Relaxed structures: Fm-3m Pd(111) on P63/mmc Na3P(0001)

3 cells of Pd(111) on 1 of Na3P(0001), with [11-2] along [11-20]; the film is strained by +2.6% and +2.6% in the plane and −2.3% along its normal. The learned potential PET-MAD placed the film on the substrate, for up to three pairs of terminations. DFT then relaxed up to 6 Å on each side of the interface, with the rest of the substrate held and the rest of the film rigid, and the same atoms of each slab alone.

The interface (Na18P6Pd18), relaxed in r2SCAN+rVV10:
42
Lattice="4.8991 0 0 -2.4495 4.2427 0 0 0 50.4" pbc="T T F"
Na 2.451 1.418 6.553
Na 0.001 0 8.037
P -0.002 2.829 7.971
Na 2.443 1.411 9.484
Na -0.012 2.828 10.874
Na 0 0 12.347
P 2.45 1.414 12.347
Na 0 2.829 13.818
Na 2.45 1.414 15.244
Na 0 0 16.715
P 0 2.829 16.715
Na 2.45 1.414 18.186
Na 0 2.829 19.611
Na 0 0 21.082
P 2.45 1.414 21.082
Na 0 2.829 22.553
Na 2.45 1.414 23.978
Na 0 0 25.449
P 0 2.829 25.449
Na 2.451 1.418 27.001
Na -0.007 2.827 28.236
P 2.578 1.495 29.921
Na 0.175 0.088 30.25
Na 0.251 2.97 30.805
Pd 2.154 1.39 32.385
Pd 2.04 4.237 32.981
Pd -0.476 2.784 33.174
Pd 1.19 0.061 35.144
Pd 1.264 2.776 35.12
Pd 3.584 1.343 35.161
Pd 0.372 1.4 37.324
Pd 2.826 2.808 37.321
Pd 0.371 4.207 37.322
Pd 2.005 1.382 39.497
Pd -0.445 2.797 39.497
Pd 2.005 4.211 39.497
Pd 3.639 1.381 41.665
Pd 1.189 2.795 41.665
Pd -1.261 4.21 41.665
Pd 0.373 1.383 43.86
Pd 2.823 2.798 43.86
Pd 0.373 4.212 43.86

The strained slab of Fm-3m Pd(111) alone (Pd18), relaxed in r2SCAN+rVV10:
18
Lattice="4.8991 0 0 -2.4495 4.2427 0 0 0 24" pbc="T T F"
Pd 2.012 1.398 6.553
Pd -0.435 2.812 6.552
Pd 2.013 4.226 6.552
Pd 3.642 1.397 8.748
Pd 1.195 2.811 8.749
Pd -1.256 4.225 8.75
Pd 0.377 1.393 10.915
Pd 2.828 2.808 10.915
Pd 0.378 4.221 10.915
Pd 2.012 1.39 13.085
Pd -0.437 2.804 13.085
Pd 2.012 4.219 13.085
Pd 3.646 1.389 15.253
Pd 1.196 2.803 15.253
Pd -1.253 4.217 15.253
Pd 0.381 1.391 17.448
Pd 2.83 2.805 17.448
Pd 0.381 4.22 17.448
